Relaxed point defects in FeP4 (P21/c)

Each is one defect in a periodic cell, named by the atoms that it adds and removes. Nearby atoms may have rearranged, and its site needn't be the most stable one. Unless it was free, the lattice is the bulk crystal's, which may come from another functional.

Mn in place of one Fe atom (Fe23MnP96, charge +1, atomic moments summing to 2 μB), loosely relaxed in r2SCAN:
120
Lattice="7.8293 0 6.8511 10.6312 0 -6.8582 0 13.6413 0" pbc="T T T"
Fe 9.807 9.133 -6.041
P 10.098 3.756 -5.94
P 11.619 12.045 -5.472
P 9.323 0.751 -5.105
P 11.188 7.546 -5.142
P 8.982 5.276 -4.773
P 8.536 8.28 -4.435
P 13.154 8.283 -4.441
Fe 10.746 2.309 -4.257
P 10.453 10.55 -4.345
P 8.307 12.87 -3.904
P 12.955 12.875 -3.897
P 7.63 3.83 -3.649
P 12.245 3.835 -3.65
Fe 9.929 6.817 -3.435
Fe 14.541 6.82 -3.434
P 7.611 9.809 -3.218
P 12.232 9.797 -3.206
P 6.907 0.765 -2.944
P 11.532 0.759 -2.947
Fe 4.497 11.325 -2.617
Fe 9.11 11.326 -2.62
Fe 13.724 11.323 -2.611
P 4.786 3.072 -2.502
P 9.393 3.07 -2.5
P 14.011 3.072 -2.507
P 6.707 5.357 -2.428
P 11.316 5.356 -2.429
P 6.262 8.362 -2.096
P 10.873 8.357 -2.091
P 15.49 8.362 -2.095
P 4.058 6.095 -1.722
P 8.671 6.094 -1.725
P 13.282 6.092 -1.725
P 5.874 12.91 -1.709
P 10.487 12.909 -1.714
P 15.082 12.918 -1.725
P 3.678 1.542 -1.343
P 8.282 1.541 -1.345
P 12.893 1.548 -1.348
P 17.014 12.133 -1.049
P 3.242 12.166 -1.001
P 7.84 12.177 -1.009
P 12.449 12.174 -1.006
P 5.151 9.885 -0.935
P 9.758 9.885 -0.935
P 14.364 9.879 -0.935
Fe 5.436 4.511 -0.82
Fe 10.047 4.507 -0.823
Fe 14.662 4.51 -0.822
P 3.013 7.58 -0.487
P 7.627 7.584 -0.492
P 12.238 7.578 -0.489
P 16.857 7.582 -0.493
P 2.329 3.002 -0.229
P 6.932 2.994 -0.222
P 11.541 2.994 -0.222
P 16.145 3.009 -0.223
Fe 9.229 0.001 -0.007
Fe 13.844 0.004 -0.014
Fe 4.616 13.637 0.001
P 2.314 10.632 0.212
P 6.916 10.649 0.208
P 11.524 10.647 0.21
P 16.127 10.635 0.216
P 1.6 6.059 0.48
P 6.219 6.063 0.476
P 10.829 6.057 0.478
P 15.445 6.061 0.475
Fe 3.801 9.129 0.81
Fe 8.41 9.133 0.809
Fe 13.02 9.129 0.81
P 4.091 3.761 0.921
P 8.698 3.754 0.924
P 13.308 3.757 0.921
P 1.443 1.501 1.034
P 6.008 1.467 0.996
P 10.618 1.465 0.995
P 15.214 1.473 0.989
P 5.564 12.094 1.334
P 10.173 12.1 1.333
P 14.779 12.1 1.331
P 3.378 0.724 1.712
P 7.971 0.733 1.7
P 12.583 0.73 1.694
P 5.173 7.544 1.717
P 9.786 7.547 1.712
P 14.4 7.548 1.709
P 2.967 5.28 2.084
P 7.584 5.283 2.079
P 12.194 5.279 2.082
P 7.139 8.284 2.415
P 11.75 8.282 2.417
P 4.446 10.569 2.495
P 9.061 10.569 2.489
P 13.673 10.568 2.487
Fe 4.732 2.317 2.6
Fe 9.35 2.315 2.607
Fe 13.958 2.316 2.603
P 6.926 12.881 2.933
P 11.55 12.875 2.931
P 6.225 3.843 3.194
P 10.847 3.832 3.206
Fe 8.527 6.823 3.422
Fe 13.144 6.819 3.419
P 6.212 9.806 3.637
P 10.827 9.811 3.636
P 5.503 0.765 3.888
P 10.149 0.77 3.89
Fe 7.709 11.329 4.241
P 8.004 3.092 4.332
P 5.302 5.359 4.427
P 9.922 5.361 4.424
P 9.477 8.363 4.761
P 7.269 6.094 5.131
P 9.133 12.885 5.087
P 6.84 1.599 5.461
P 8.361 9.884 5.927
Fe 8.65 4.507 6.028
Mn 7.829 13.638 6.849

Mn in place of one Fe atom (Fe23MnP96, atomic moments summing to 1.1 μB), loosely relaxed in r2SCAN:
120
Lattice="7.8293 0 6.8511 10.6312 0 -6.8582 0 13.6413 0" pbc="T T T"
Fe 9.806 9.127 -6.048
P 10.102 3.746 -5.934
P 11.574 12.083 -5.521
P 9.347 0.733 -5.125
P 11.187 7.544 -5.146
P 8.986 5.268 -4.772
P 8.54 8.276 -4.439
P 13.155 8.276 -4.44
P 10.464 10.561 -4.361
Fe 10.759 2.305 -4.251
P 8.316 12.866 -3.911
P 12.939 12.87 -3.919
P 7.637 3.824 -3.644
P 12.252 3.825 -3.646
Fe 5.32 6.814 -3.43
Fe 9.931 6.814 -3.433
P 7.612 9.802 -3.221
P 12.225 9.799 -3.22
P 6.916 0.756 -2.944
P 11.538 0.753 -2.947
Fe 4.5 11.317 -2.616
Fe 9.104 11.317 -2.616
Fe 13.714 11.318 -2.62
P 4.792 3.069 -2.497
P 9.405 3.063 -2.503
P 14.019 3.064 -2.506
P 6.713 5.353 -2.424
P 11.324 5.352 -2.43
P 6.264 8.359 -2.09
P 10.876 8.356 -2.094
P 15.488 8.356 -2.093
P 4.063 6.087 -1.718
P 8.679 6.085 -1.72
P 13.289 6.085 -1.722
P 5.879 12.901 -1.709
P 10.487 12.902 -1.716
P 15.081 12.907 -1.731
P 3.685 1.536 -1.345
P 8.291 1.535 -1.346
P 12.904 1.538 -1.349
P 3.244 12.164 -1.003
P 7.843 12.172 -1.005
P 12.449 12.172 -1.01
P 17.014 12.162 -1.013
P 5.149 9.88 -0.933
P 9.759 9.881 -0.936
P 14.364 9.877 -0.936
Fe 5.446 4.506 -0.815
Fe 10.06 4.502 -0.819
Fe 14.67 4.505 -0.822
P 3.017 7.576 -0.489
P 7.633 7.576 -0.49
P 12.239 7.573 -0.491
P 16.858 7.574 -0.494
P 2.329 2.99 -0.222
P 6.94 2.986 -0.216
P 11.553 2.983 -0.218
P 16.164 2.983 -0.227
Fe 4.624 13.633 0
Fe 9.234 13.636 -0.004
Fe 13.841 13.638 -0.012
P 2.306 10.64 0.218
P 6.914 10.646 0.211
P 11.524 10.644 0.206
P 16.125 10.636 0.207
P 1.605 6.055 0.483
P 6.225 6.058 0.486
P 10.834 6.052 0.483
P 15.448 6.053 0.479
Fe 3.798 9.125 0.812
Fe 8.405 9.129 0.814
Fe 13.015 9.124 0.807
P 4.093 3.75 0.927
P 8.708 3.747 0.927
P 13.32 3.749 0.924
P 1.424 1.471 1.011
P 6.013 1.46 0.999
P 10.627 1.456 0.997
P 15.23 1.463 0.992
P 5.565 12.093 1.341
P 10.177 12.096 1.336
P 14.78 12.09 1.332
P 3.37 0.72 1.714
P 7.976 0.729 1.706
P 12.594 0.725 1.697
P 5.176 7.547 1.717
P 9.788 7.545 1.712
P 14.402 7.543 1.709
P 2.971 5.27 2.083
P 7.59 5.272 2.083
P 12.202 5.27 2.084
P 7.143 8.281 2.425
P 11.753 8.276 2.418
P 4.444 10.569 2.496
P 9.066 10.571 2.494
P 13.671 10.562 2.491
Fe 4.744 2.313 2.606
Fe 9.363 2.308 2.607
Fe 13.97 2.31 2.608
P 6.925 12.885 2.94
P 11.556 12.875 2.933
P 6.237 3.83 3.208
P 10.853 3.826 3.21
Fe 3.915 6.815 3.424
Fe 8.534 6.816 3.424
P 6.21 9.806 3.643
P 10.83 9.804 3.638
P 5.516 0.76 3.9
P 10.157 0.759 3.897
P 8 3.064 4.347
Fe 7.706 11.336 4.251
P 5.308 5.354 4.428
P 9.926 5.352 4.428
P 9.476 8.363 4.765
P 7.275 6.086 5.133
P 9.141 12.906 5.119
P 6.887 1.532 5.494
P 8.364 9.89 5.927
Fe 8.656 4.503 6.035
Mn 7.826 13.621 6.831

Mn in place of one Fe atom (Fe47MnP192, charge -1), relaxed in r2SCAN:
240
Lattice="7.4171 0 -13.7111 9.2303 13.6413 -0.0035 9.2303 -13.6413 -0.0035" pbc="T T T"
P 9.717 -2.99 -13.491
P 14.33 -2.993 -13.5
P 18.946 -2.993 -13.503
P 23.56 -2.991 -13.516
P 13.634 -7.585 -13.224
P 18.25 -7.587 -13.228
P 13.637 6.06 -13.229
P 18.25 6.062 -13.23
Fe 11.218 -4.513 -12.902
Fe 15.827 -4.511 -12.9
Fe 20.438 -4.511 -12.901
Fe 15.826 9.133 -12.902
P 16.115 -9.897 -12.784
P 11.505 3.756 -12.782
P 16.118 3.754 -12.783
P 20.733 3.753 -12.783
P 8.801 1.458 -12.711
P 13.421 1.463 -12.711
P 18.039 1.464 -12.711
P 22.657 1.467 -12.705
P 8.352 -1.529 -12.38
P 12.974 -1.543 -12.375
P 17.593 -1.544 -12.375
P 22.213 -1.541 -12.379
P 15.393 -12.916 -12.006
P 12.592 -6.092 -11.995
P 17.207 -6.094 -11.996
P 10.771 0.734 -11.997
P 15.387 0.729 -12.005
P 20.006 0.729 -12.008
P 12.592 7.55 -11.994
P 17.206 7.554 -11.998
P 15.005 -8.369 -11.629
P 10.39 5.278 -11.623
P 15.003 5.281 -11.627
P 19.616 5.279 -11.629
P 9.943 -5.356 -11.291
P 14.557 -5.36 -11.29
P 19.171 -5.358 -11.292
P 14.557 8.288 -11.293
P 11.86 -3.069 -11.217
P 16.476 -3.069 -11.218
P 21.094 -3.065 -11.223
P 16.484 10.579 -11.219
Fe 16.769 -11.319 -11.089
Fe 12.16 2.315 -11.097
Fe 16.767 2.313 -11.1
Fe 21.375 2.316 -11.1
P 9.729 -0.765 -10.774
P 14.342 -0.762 -10.773
P 18.96 -0.761 -10.775
P 23.571 -0.753 -10.774
P 13.648 -9.814 -10.499
P 9.033 3.828 -10.498
P 13.65 3.832 -10.5
P 18.263 3.83 -10.5
Fe 11.332 -6.821 -10.285
Fe 15.947 -6.822 -10.286
Fe 11.333 6.822 -10.283
Fe 15.947 6.823 -10.287
P 9.014 -3.829 -10.073
P 13.63 -3.83 -10.074
P 18.245 -3.829 -10.074
P 13.631 9.816 -10.075
P 8.321 0.763 -9.803
P 12.933 0.762 -9.801
P 17.549 0.762 -9.802
P 22.159 0.762 -9.802
Fe 10.515 -2.316 -9.468
Fe 15.126 -2.312 -9.473
Fe 19.739 -2.311 -9.474
Fe 15.123 11.331 -9.471
P 15.42 -10.573 -9.358
P 10.804 3.069 -9.355
P 15.417 3.07 -9.355
P 20.031 3.069 -9.357
P 12.722 -8.285 -9.283
P 17.34 -8.284 -9.283
P 12.724 5.359 -9.281
P 17.336 5.359 -9.283
P 12.277 -5.279 -8.945
P 16.891 -5.278 -8.947
P 12.277 8.367 -8.947
P 16.894 8.366 -8.948
P 14.687 -7.552 -8.577
P 10.072 -7.55 -8.576
P 7.277 -0.727 -8.57
P 11.89 -0.731 -8.57
P 16.504 -0.728 -8.569
P 21.117 -0.726 -8.568
P 10.073 6.093 -8.574
P 14.688 6.094 -8.577
P 14.301 -12.097 -8.202
P 9.686 1.543 -8.201
P 14.301 1.543 -8.199
P 18.915 1.544 -8.199
P 9.24 -1.463 -7.865
P 13.855 -1.463 -7.863
P 18.469 -1.463 -7.863
P 13.854 12.18 -7.864
P 11.162 -3.754 -7.79
P 15.776 -3.753 -7.79
P 11.162 9.891 -7.788
P 15.777 9.89 -7.793
Fe 11.45 -9.133 -7.672
Fe 16.067 -9.132 -7.673
Fe 11.453 4.51 -7.671
Fe 16.066 4.51 -7.673
P 9.027 -6.059 -7.343
P 13.644 -6.061 -7.345
P 18.259 -6.058 -7.346
P 13.644 7.586 -7.345
P 12.947 -10.652 -7.074
P 8.334 2.992 -7.072
P 12.948 2.993 -7.072
P 17.561 2.991 -7.073
Fe 6.018 0.001 -6.858
Fe 10.632 0 -6.859
Fe 15.245 0 -6.859
Fe 19.86 0 -6.86
P 8.316 -2.991 -6.645
P 12.93 -2.993 -6.646
P 17.543 -2.992 -6.646
P 12.931 10.652 -6.644
P 12.233 -7.586 -6.373
P 7.619 6.058 -6.372
P 12.234 6.061 -6.373
P 16.85 6.059 -6.375
Fe 9.811 -4.51 -6.044
Fe 14.424 -4.51 -6.047
Fe 9.81 9.132 -6.045
Fe 14.427 9.133 -6.046
P 12.023 -12.18 -5.854
P 10.1 -9.891 -5.925
P 14.715 -9.89 -5.93
P 7.408 1.463 -5.855
P 12.023 1.462 -5.855
P 16.637 1.463 -5.853
P 10.101 3.753 -5.928
P 14.716 3.754 -5.928
P 6.962 -1.544 -5.519
P 11.576 -1.543 -5.519
P 16.192 -1.543 -5.517
P 11.576 12.097 -5.516
P 11.189 -6.094 -5.141
P 15.805 -6.093 -5.144
P 4.76 0.726 -5.15
P 9.373 0.728 -5.149
P 13.988 0.731 -5.148
P 18.601 0.727 -5.148
P 15.805 7.55 -5.142
P 11.19 7.552 -5.141
P 8.983 -8.365 -4.77
P 13.601 -8.367 -4.771
P 8.987 5.278 -4.771
P 13.601 5.279 -4.773
P 8.541 -5.359 -4.435
P 13.154 -5.36 -4.437
P 5.846 -3.069 -4.361
P 10.461 -3.07 -4.363
P 15.074 -3.069 -4.363
P 8.538 8.284 -4.435
P 13.156 8.285 -4.435
P 10.458 10.573 -4.361
Fe 15.363 2.316 -4.25
Fe 10.754 -11.331 -4.247
Fe 6.139 2.311 -4.244
Fe 10.751 2.312 -4.245
P 3.719 -0.762 -3.916
P 8.328 -0.762 -3.916
P 12.944 -0.762 -3.917
P 17.556 -0.763 -3.915
P 12.246 -9.816 -3.643
P 7.632 3.829 -3.644
P 12.247 3.829 -3.644
P 16.864 3.829 -3.645
Fe 9.93 -6.823 -3.431
Fe 14.545 -6.822 -3.435
Fe 9.93 6.821 -3.432
Fe 14.546 6.821 -3.433
P 7.615 -3.831 -3.218
P 12.228 -3.832 -3.219
P 16.845 -3.828 -3.22
P 12.229 9.814 -3.219
P 2.306 0.752 -2.944
P 6.917 0.761 -2.943
P 11.535 0.762 -2.945
P 16.149 0.765 -2.944
Fe 4.503 -2.316 -2.618
Fe 9.11 -2.313 -2.618
Fe 13.717 -2.315 -2.621
Fe 9.109 11.319 -2.629
P 9.394 -10.579 -2.499
P 4.784 3.065 -2.495
P 9.401 3.069 -2.5
P 14.017 3.069 -2.501
P 11.32 -8.288 -2.425
P 6.707 5.358 -2.427
P 11.321 5.36 -2.429
P 15.934 5.357 -2.427
P 6.261 -5.279 -2.089
P 10.874 -5.281 -2.091
P 15.488 -5.278 -2.095
P 10.873 8.369 -2.089
P 8.672 -7.554 -1.72
P 13.286 -7.55 -1.724
P 5.872 -0.729 -1.71
P 10.49 -0.729 -1.713
P 15.106 -0.734 -1.721
P 8.671 6.094 -1.722
P 13.286 6.092 -1.722
P 10.484 12.916 -1.711
P 3.664 1.541 -1.339
P 8.285 1.544 -1.343
P 12.904 1.543 -1.343
P 17.526 1.53 -1.338
P 3.221 -1.467 -1.014
P 7.839 -1.464 -1.008
P 12.456 -1.463 -1.008
P 17.077 -1.458 -1.008
P 5.145 -3.753 -0.935
P 9.76 -3.754 -0.935
P 14.372 -3.756 -0.936
P 9.762 9.897 -0.935
Fe 10.052 -9.133 -0.816
Fe 5.44 4.511 -0.817
Fe 10.05 4.511 -0.818
Fe 14.66 4.512 -0.816
P 7.628 -6.062 -0.488
P 12.241 -6.06 -0.489
P 7.628 7.587 -0.49
P 12.244 7.585 -0.494
P 2.318 2.991 -0.202
P 6.931 2.993 -0.215
P 11.547 2.993 -0.218
P 16.16 2.99 -0.227
Mn -0.001 0 0
Fe 4.616 -0.001 -0.001
Fe 9.23 0 -0.004
Fe 13.844 0.001 -0.006

One Fe vacancy (Fe23P96, charge +2), relaxed in r2SCAN:
119
Lattice="7.8293 0 6.8511 10.6312 0 -6.8582 0 13.6413 0" pbc="T T T"
P 10.101 3.733 -5.973
Fe 9.796 9.132 -6.045
P 11.57 12.089 -5.478
P 9.287 0.706 -5.074
P 11.182 7.544 -5.146
P 8.993 5.258 -4.788
P 8.532 8.271 -4.437
P 13.139 8.282 -4.431
Fe 10.744 2.215 -4.342
P 10.454 10.559 -4.343
P 8.273 12.866 -3.881
P 12.94 12.86 -3.91
P 7.635 3.822 -3.665
P 12.248 3.813 -3.683
Fe 9.929 6.806 -3.444
P 7.603 9.798 -3.218
P 12.209 9.786 -3.198
P 11.527 0.72 -2.953
P 6.88 0.759 -2.929
Fe 4.5 11.324 -2.61
Fe 9.086 11.315 -2.611
Fe 13.695 11.313 -2.617
P 4.803 3.079 -2.506
P 9.396 3.054 -2.514
P 14.022 3.055 -2.53
P 11.317 5.339 -2.452
P 6.724 5.358 -2.435
P 10.861 8.347 -2.087
P 6.26 8.363 -2.087
P 15.483 8.362 -2.077
P 15.037 12.919 -1.754
P 4.064 6.103 -1.717
P 8.683 6.089 -1.728
P 13.281 6.078 -1.737
P 5.866 12.903 -1.695
P 10.47 12.889 -1.715
P 8.288 1.527 -1.353
P 12.89 1.539 -1.367
P 3.703 1.543 -1.345
P 16.9 12.09 -1.083
P 3.242 12.189 -0.989
P 7.835 12.176 -0.996
P 12.431 12.165 -1.005
Fe 14.674 4.494 -0.851
P 5.143 9.89 -0.924
P 9.745 9.882 -0.933
P 14.323 9.856 -0.934
Fe 5.458 4.519 -0.825
Fe 10.064 4.493 -0.841
P 3.014 7.593 -0.481
P 7.637 7.587 -0.491
P 12.227 7.56 -0.492
P 16.858 7.571 -0.49
P 2.377 3.022 -0.235
P 6.954 2.999 -0.228
P 11.553 2.985 -0.233
P 16.166 2.966 -0.248
Fe 4.637 -0.001 0.013
Fe 9.232 13.639 -0.007
Fe 13.828 13.637 -0.027
P 11.51 10.638 0.216
P 16.086 10.614 0.222
P 2.297 10.67 0.234
P 6.91 10.651 0.22
P 10.827 6.049 0.477
P 15.45 6.043 0.467
P 1.606 6.065 0.476
P 6.237 6.077 0.479
Fe 3.789 9.142 0.838
Fe 8.4 9.144 0.827
Fe 13.006 9.117 0.813
P 13.32 3.746 0.91
P 4.141 3.781 0.921
P 8.719 3.755 0.92
P 15.221 1.448 0.975
P 6.034 1.471 0.992
P 10.629 1.46 0.983
P 1.562 1.544 1.068
P 10.176 12.11 1.34
P 14.76 12.094 1.332
P 5.573 12.097 1.353
P 3.427 0.718 1.74
P 7.994 0.746 1.701
P 12.597 0.733 1.682
P 9.781 7.547 1.713
P 14.4 7.533 1.704
P 5.183 7.559 1.723
P 2.981 5.275 2.064
P 7.603 5.29 2.074
P 12.204 5.273 2.074
P 7.147 8.297 2.439
P 11.739 8.277 2.422
P 4.442 10.581 2.517
P 9.067 10.583 2.501
P 13.661 10.557 2.493
Fe 4.769 2.324 2.603
Fe 9.376 2.321 2.597
Fe 13.964 2.312 2.597
P 6.936 12.916 2.938
P 11.584 12.877 2.916
P 10.861 3.837 3.205
P 6.255 3.851 3.184
Fe 3.917 6.818 3.422
Fe 8.536 6.831 3.431
Fe 13.146 6.818 3.419
P 6.215 9.823 3.67
P 10.828 9.814 3.651
P 5.524 0.777 3.896
P 10.191 0.771 3.867
P 8.01 3.077 4.33
Fe 7.718 11.421 4.328
P 5.325 5.353 4.418
P 9.932 5.365 4.423
P 9.471 8.379 4.774
P 7.282 6.092 5.132
P 9.177 12.931 5.061
P 6.894 1.547 5.464
Fe 8.667 4.504 6.031
P 8.363 9.904 5.959

One Fe vacancy (Fe23P96, charge -2), relaxed in r2SCAN:
119
Lattice="7.8293 0 6.8511 10.6312 0 -6.8582 0 13.6413 0" pbc="T T T"
Fe 9.801 9.123 -6.049
P 10.102 3.729 -5.95
P 11.572 12.052 -5.497
P 9.374 0.66 -5.154
P 11.189 7.546 -5.148
P 8.992 5.262 -4.783
P 8.537 8.28 -4.442
P 13.155 8.278 -4.44
Fe 10.758 2.298 -4.26
P 10.479 10.547 -4.34
P 8.313 12.899 -3.907
P 12.945 12.855 -3.92
P 7.637 3.822 -3.652
P 12.25 3.815 -3.668
Fe 9.929 6.81 -3.438
P 7.609 9.812 -3.23
P 12.227 9.784 -3.197
P 11.536 0.743 -2.966
P 6.891 0.753 -2.936
Fe 4.496 11.324 -2.615
Fe 9.096 11.322 -2.611
Fe 13.708 11.31 -2.614
P 9.405 3.05 -2.522
P 4.792 3.062 -2.495
P 14.02 3.066 -2.515
P 11.325 5.344 -2.442
P 6.716 5.356 -2.435
P 10.875 8.345 -2.087
P 6.261 8.372 -2.096
P 15.481 8.359 -2.094
P 4.064 6.092 -1.72
P 8.678 6.087 -1.727
P 13.283 6.086 -1.729
P 5.857 12.911 -1.696
P 10.485 12.906 -1.719
P 15.099 12.885 -1.729
P 8.282 1.538 -1.352
P 12.91 1.531 -1.363
P 3.674 1.541 -1.341
P 3.199 12.192 -1.015
P 7.832 12.181 -1.008
P 12.451 12.174 -1.014
P 17.028 12.196 -0.992
P 5.143 9.896 -0.932
P 9.757 9.886 -0.941
P 14.351 9.865 -0.936
Fe 5.459 4.518 -0.821
Fe 10.059 4.5 -0.825
Fe 14.663 4.508 -0.819
P 3.015 7.583 -0.492
P 7.632 7.587 -0.498
P 12.231 7.567 -0.491
P 16.854 7.581 -0.497
P 2.331 2.98 -0.189
P 6.941 2.988 -0.217
P 11.554 2.977 -0.23
P 16.154 2.989 -0.245
Fe 4.621 -0.001 0.004
Fe 9.231 13.639 -0.006
Fe 13.843 13.638 -0.018
P 2.309 10.647 0.231
P 11.522 10.648 0.203
P 6.91 10.659 0.217
P 16.133 10.657 0.176
P 10.832 6.049 0.483
P 1.609 6.055 0.484
P 6.233 6.069 0.477
P 15.448 6.053 0.478
Fe 3.8 9.129 0.805
Fe 8.405 9.135 0.811
Fe 13.005 9.119 0.807
P 8.707 3.749 0.927
P 13.321 3.741 0.918
P 4.114 3.771 0.923
P 1.436 1.439 0.977
P 15.265 1.444 1.001
P 6.013 1.462 1.001
P 10.632 1.455 0.995
P 5.553 12.106 1.349
P 10.181 12.098 1.338
P 14.789 12.096 1.327
P 7.978 0.731 1.708
P 12.607 0.725 1.682
P 3.365 0.751 1.715
P 9.786 7.548 1.714
P 14.4 7.545 1.707
P 5.18 7.55 1.715
P 2.983 5.277 2.079
P 7.589 5.291 2.073
P 12.202 5.265 2.082
P 7.138 8.293 2.429
P 11.748 8.281 2.42
P 4.444 10.571 2.502
P 9.059 10.586 2.507
P 13.672 10.574 2.482
Fe 4.757 2.326 2.601
Fe 9.369 2.315 2.599
Fe 13.967 2.312 2.601
P 11.573 12.883 2.921
P 6.927 12.892 2.952
P 10.855 3.825 3.217
P 6.236 3.853 3.183
Fe 3.915 6.818 3.422
Fe 8.533 6.826 3.425
Fe 13.147 6.819 3.419
P 10.826 9.814 3.638
P 6.215 9.823 3.655
P 10.151 0.736 3.893
P 5.519 0.78 3.907
Fe 7.707 11.339 4.247
P 7.984 3.09 4.327
P 5.308 5.359 4.425
P 9.927 5.357 4.429
P 9.471 8.375 4.769
P 7.274 6.09 5.135
P 9.089 12.977 5.141
P 6.892 1.584 5.485
P 8.362 9.907 5.936
Fe 8.663 4.514 6.036

One Fe vacancy (Fe23P96, charge +1, atomic moments summing to 2.4 μB), relaxed in r2SCAN:
119
Lattice="7.8293 0 6.8511 10.6312 0 -6.8582 0 13.6413 0" pbc="T T T"
P 10.097 3.739 -5.969
Fe 9.802 9.126 -6.041
P 11.582 12.046 -5.473
P 9.313 0.697 -5.125
P 11.188 7.545 -5.145
P 8.992 5.264 -4.783
P 8.535 8.274 -4.436
P 13.152 8.277 -4.434
Fe 10.749 2.24 -4.324
P 10.472 10.54 -4.33
P 12.945 12.85 -3.911
P 8.299 12.86 -3.904
P 7.639 3.824 -3.66
P 12.249 3.822 -3.677
Fe 9.931 6.81 -3.44
P 7.607 9.802 -3.218
P 12.226 9.776 -3.189
P 11.533 0.725 -2.961
P 6.902 0.756 -2.942
Fe 4.492 11.327 -2.608
Fe 9.097 11.315 -2.611
Fe 13.713 11.313 -2.609
P 4.802 3.076 -2.51
P 9.4 3.058 -2.511
P 14.016 3.062 -2.521
P 11.32 5.344 -2.446
P 6.721 5.358 -2.434
P 10.87 8.343 -2.081
P 6.261 8.365 -2.091
P 15.484 8.358 -2.083
P 4.062 6.096 -1.72
P 8.68 6.09 -1.727
P 13.283 6.08 -1.734
P 5.871 12.904 -1.703
P 10.478 12.894 -1.717
P 15.059 12.919 -1.739
P 8.289 1.53 -1.353
P 12.89 1.538 -1.365
P 3.7 1.545 -1.347
P 16.95 12.135 -1.035
P 3.234 12.184 -0.98
P 7.838 12.175 -1.003
P 12.44 12.168 -1.006
P 5.145 9.889 -0.926
P 9.752 9.88 -0.933
P 14.343 9.863 -0.931
Fe 5.454 4.516 -0.822
Fe 10.062 4.499 -0.833
Fe 14.665 4.501 -0.836
P 3.017 7.587 -0.485
P 7.632 7.586 -0.495
P 12.233 7.561 -0.49
P 16.858 7.574 -0.49
P 16.156 2.989 -0.254
P 2.355 3.008 -0.235
P 6.949 2.993 -0.226
P 11.55 2.984 -0.229
Fe 4.634 13.64 0.007
Fe 9.232 13.639 -0.007
Fe 13.83 13.638 -0.02
P 2.307 10.648 0.24
P 11.515 10.643 0.212
P 16.109 10.628 0.222
P 6.913 10.653 0.216
P 15.447 6.049 0.472
P 1.607 6.062 0.477
P 6.231 6.076 0.476
P 10.831 6.05 0.481
Fe 3.798 9.136 0.823
Fe 8.402 9.137 0.819
Fe 13.01 9.121 0.809
P 13.319 3.747 0.912
P 4.122 3.773 0.918
P 8.712 3.757 0.919
P 1.514 1.501 1.02
P 6.023 1.468 0.993
P 10.625 1.461 0.99
P 15.23 1.453 0.967
P 10.174 12.106 1.339
P 14.764 12.091 1.334
P 5.573 12.098 1.351
P 3.404 0.718 1.725
P 7.986 0.742 1.703
P 12.592 0.733 1.69
P 9.783 7.547 1.714
P 14.401 7.541 1.706
P 5.18 7.556 1.72
P 2.98 5.278 2.07
P 7.594 5.293 2.068
P 12.203 5.271 2.077
P 7.144 8.292 2.433
P 11.743 8.278 2.421
P 4.447 10.574 2.508
P 9.063 10.578 2.497
P 13.662 10.561 2.497
Fe 4.751 2.324 2.596
Fe 9.366 2.322 2.597
Fe 13.972 2.309 2.595
P 6.931 12.91 2.947
P 11.562 12.881 2.929
P 10.857 3.834 3.205
P 6.238 3.859 3.175
Fe 3.917 6.818 3.422
Fe 8.533 6.826 3.427
Fe 13.147 6.818 3.419
P 10.825 9.812 3.646
P 6.215 9.815 3.663
P 5.519 0.786 3.898
P 10.165 0.777 3.89
P 7.992 3.095 4.317
Fe 7.715 11.396 4.311
P 5.312 5.359 4.42
P 9.929 5.363 4.422
P 9.472 8.373 4.77
P 7.276 6.091 5.131
P 9.15 12.94 5.111
P 6.881 1.59 5.459
Fe 8.662 4.51 6.028
P 8.367 9.897 5.955
